Relaxed surfaces of PtZn3 (Pmmn)

Miller indices refer to the conventional cell with roughly a = 5.3 Å, b = 4.4 Å, c = 4.8 Å. A slab's termination, or an adsorbate's site, needn't be the most stable one. Unless it was free, the lattice is the bulk crystal's, which may come from another functional.

A (101) slab (6 Pt and 18 Zn atoms), relaxed in r2SCAN:
24
Lattice="4.3724 0 0 0 7.184 0 0 0 24.1458" pbc="T T F"
Zn 3.279 0.192 7.208
Zn 1.093 5.946 7.408
Zn 3.279 2.713 7.891
Pt 1.093 1.208 8.264
Pt 3.279 5.2 8.739
Zn 1.093 3.734 8.933
Zn 3.279 0.665 9.755
Zn 1.093 6.259 9.97
Zn 3.279 3.416 10.692
Zn 1.093 1.829 10.813
Zn 3.279 5.917 11.482
Pt 1.093 4.401 11.83
Pt 3.279 1.313 12.316
Zn 1.093 6.981 12.664
Zn 3.279 3.885 13.333
Zn 1.093 2.298 13.454
Zn 3.279 6.639 14.176
Zn 1.093 5.049 14.39
Zn 3.279 1.98 15.213
Pt 1.093 0.515 15.407
Pt 3.279 4.507 15.882
Zn 1.093 3.001 16.255
Zn 3.279 6.952 16.738
Zn 1.093 5.523 16.938

A (001) slab (6 Pt and 18 Zn atoms), relaxed in r2SCAN:
24
Lattice="4.3724 0 0 0 5.3333 0 0 0 27.0845" pbc="T T F"
Zn 1.093 0.034 7.263
Zn 1.093 2.633 7.263
Zn 3.279 4 7.817
Pt 3.279 1.333 7.978
Zn 1.093 1.333 9.543
Pt 1.093 4 9.65
Zn 3.279 0.004 10.326
Zn 3.279 2.663 10.326
Zn 1.093 2.69 11.963
Zn 1.093 5.31 11.963
Pt 3.279 1.333 12.686
Zn 3.279 4 12.843
Zn 1.093 1.333 14.241
Pt 1.093 4 14.398
Zn 3.279 0.024 15.122
Zn 3.279 2.643 15.122
Zn 1.093 2.67 16.758
Zn 1.093 5.33 16.758
Pt 3.279 1.333 17.435
Zn 3.279 4 17.541
Pt 1.093 4 19.106
Zn 1.093 1.333 19.268
Zn 3.279 2.701 19.821
Zn 3.279 5.299 19.821

A (010) slab (6 Pt and 18 Zn atoms), relaxed in r2SCAN:
24
Lattice="4.813 0 0 0 5.3333 0 0 0 25.151" pbc="T T F"
Zn 0.751 0.039 7.007
Zn 0.751 2.627 7.007
Zn 3.145 4 6.983
Pt 3.198 1.333 7.238
Zn 1.705 1.333 9.323
Zn 4.039 2.704 9.306
Pt 1.589 4 9.264
Zn 4.039 5.296 9.306
Zn 0.794 0.023 11.475
Pt 3.26 1.333 11.498
Zn 0.794 2.644 11.475
Zn 3.085 4 11.475
Zn 1.728 1.333 13.676
Zn 4.019 2.69 13.676
Pt 1.553 4 13.653
Zn 4.019 5.31 13.676
Zn 0.774 0.037 15.845
Zn 0.774 2.629 15.845
Zn 3.108 4 15.828
Pt 3.224 1.333 15.887
Pt 1.615 4 17.913
Zn 4.062 2.706 18.144
Zn 4.062 5.294 18.144
Zn 1.668 1.333 18.168

A (201) slab (10 Pt and 30 Zn atoms), relaxed in r2SCAN:
40
Lattice="4.3724 0 0 0 11.0048 0 0 0 24.3708" pbc="T T F"
Zn 1.093 7.647 7.085
Zn 3.279 0.958 7.203
Zn 3.279 3.626 7.199
Zn 3.279 9.018 7.226
Pt 3.279 6.335 7.385
Zn 1.093 10.539 7.62
Zn 1.093 4.975 7.667
Pt 1.093 2.253 7.937
Pt 3.279 10.43 9.439
Zn 3.279 2.188 9.514
Zn 3.279 7.762 9.527
Zn 3.279 5.086 9.577
Zn 1.093 0.732 10.141
Zn 1.093 3.662 10.145
Zn 1.093 9.106 10.168
Pt 1.093 6.428 10.327
Zn 3.279 0.953 11.793
Pt 3.279 3.627 11.76
Zn 3.279 9.337 11.846
Zn 3.279 6.379 11.874
Zn 1.093 4.918 12.525
Zn 1.093 7.876 12.497
Zn 1.093 2.297 12.578
Pt 1.093 10.629 12.611
Pt 3.279 7.827 14.044
Zn 3.279 2.518 14.23
Zn 3.279 5.149 14.203
Zn 3.279 10.594 14.226
Zn 1.093 6.493 14.844
Zn 1.093 9.169 14.794
Zn 1.093 1.063 14.857
Pt 1.093 3.826 14.932
Pt 3.279 0.997 16.434
Zn 3.279 9.281 16.703
Zn 3.279 3.717 16.751
Pt 1.093 7.921 16.986
Zn 1.093 5.238 17.145
Zn 1.093 2.292 17.168
Zn 1.093 10.63 17.171
Zn 3.279 6.609 17.286

A (102) slab (10 Pt and 30 Zn atoms), relaxed in r2SCAN:
40
Lattice="4.3724 0 0 0 11.7023 0 0 0 25.9712" pbc="T T F"
Zn 1.093 9.711 7.393
Zn 3.279 11.202 7.556
Zn 1.093 7.315 8.355
Pt 3.279 8.764 8.557
Pt 1.093 0.153 8.863
Zn 3.279 1.694 8.944
Zn 1.093 4.874 9.383
Zn 3.279 6.281 9.397
Zn 1.093 9.4 10
Zn 3.279 10.939 10.173
Zn 1.093 2.355 10.264
Pt 3.279 3.838 10.44
Pt 1.093 7.001 11.138
Zn 3.279 8.484 11.22
Zn 1.093 11.675 11.522
Zn 3.279 1.496 11.78
Zn 1.093 4.444 11.938
Zn 3.279 6.001 12.195
Zn 1.093 9.157 12.708
Pt 3.279 10.678 12.804
Pt 1.093 2.101 13.167
Zn 3.279 3.623 13.263
Zn 1.093 6.779 13.776
Zn 3.279 8.336 14.033
Zn 1.093 11.284 14.191
Zn 3.279 1.105 14.449
Zn 1.093 4.295 14.751
Pt 3.279 5.779 14.833
Pt 1.093 8.942 15.532
Zn 3.279 10.425 15.707
Zn 1.093 1.84 15.798
Zn 3.279 3.38 15.971
Zn 1.093 6.498 16.574
Zn 3.279 7.905 16.588
Zn 1.093 11.086 17.027
Pt 3.279 0.925 17.108
Pt 1.093 4.016 17.414
Zn 3.279 5.464 17.617
Zn 1.093 1.578 18.416
Zn 3.279 3.069 18.578

A (001) slab (4 Pt and 12 Zn atoms), relaxed in RPBE:
16
Lattice="4.4716 0 0 0 5.4528 0 0 0 22.4684" pbc="T T F"
Zn 1.118 0.018 7.246
Zn 1.118 2.708 7.246
Zn 3.354 4.09 7.781
Pt 3.354 1.363 7.973
Zn 1.118 1.363 9.57
Pt 1.118 4.09 9.776
Zn 3.354 2.731 10.353
Zn 3.354 5.448 10.353
Zn 1.118 0.005 12.116
Zn 1.118 2.722 12.116
Pt 3.354 1.363 12.692
Zn 3.354 4.09 12.898
Pt 1.118 4.09 14.495
Zn 1.118 1.363 14.687
Zn 3.354 2.745 15.222
Zn 3.354 5.434 15.222

A (001) slab with H added as an adsorbate (1 H, 8 Pt and 24 Zn atoms), relaxed in RPBE with the first 16 atoms held:
33
Lattice="4.4716 5.4528 0 -4.4716 5.4528 0 0 0 22.4684" pbc="T T F"
Zn 1.118 2.708 5.996
Zn -3.354 5.471 5.996
Zn 1.118 5.471 5.996
Zn 1.118 8.161 5.996
Zn -1.118 4.09 6.531
Zn 3.354 4.09 6.531
Pt -1.118 1.363 6.723
Pt -1.118 6.816 6.723
Zn 1.118 1.363 8.32
Zn 1.118 6.816 8.32
Pt -3.354 4.09 8.526
Pt 1.118 4.09 8.526
Zn -1.118 2.731 9.103
Zn -1.118 5.448 9.103
Zn 3.354 5.448 9.103
Zn -1.118 8.184 9.103
Zn 1.112 2.73 10.838
Zn -3.359 5.449 10.838
Zn 1.124 5.449 10.838
Zn 1.124 8.183 10.838
Pt -1.118 6.816 11.424
Pt -1.118 1.363 11.497
Zn -1.118 4.06 11.724
Zn 3.354 4.119 11.724
Pt -3.354 4.09 13.255
Pt 1.118 4.09 13.255
Zn -3.305 6.816 13.259
Zn 1.069 6.816 13.259
Zn -1.118 5.446 14.04
Zn -1.118 8.187 14.04
Zn -1.118 2.78 14.15
Zn 3.354 5.399 14.15
H -1.118 1.363 15.184

A (001) slab with H added as an adsorbate (1 H, 8 Pt and 24 Zn atoms), relaxed in RPBE with the first 16 atoms held:
33
Lattice="4.4716 5.4528 0 -4.4716 5.4528 0 0 0 22.4684" pbc="T T F"
Zn 1.118 2.708 5.996
Zn -3.354 5.471 5.996
Zn 1.118 5.471 5.996
Zn 1.118 8.161 5.996
Zn -1.118 4.09 6.531
Zn 3.354 4.09 6.531
Pt -1.118 1.363 6.723
Pt -1.118 6.816 6.723
Zn 1.118 1.363 8.32
Zn 1.118 6.816 8.32
Pt -3.354 4.09 8.526
Pt 1.118 4.09 8.526
Zn -1.118 2.731 9.103
Zn -1.118 5.448 9.103
Zn 3.354 5.448 9.103
Zn -1.118 8.184 9.103
Zn 1.123 2.717 10.859
Zn -3.347 5.438 10.899
Zn 1.123 5.461 10.858
Zn 1.124 8.196 10.898
Pt -1.111 1.359 11.428
Pt -1.11 6.82 11.428
Zn -1.137 4.09 11.644
Zn -1.092 9.542 11.653
Pt 1.115 4.09 13.241
Zn 1.118 1.366 13.415
Zn 1.117 6.811 13.409
Pt -3.351 4.087 13.479
Zn -1.076 2.722 13.94
Zn -1.078 5.455 13.943
Zn 3.31 5.456 13.952
Zn -1.164 8.174 13.952
H 1.113 9.536 15.068
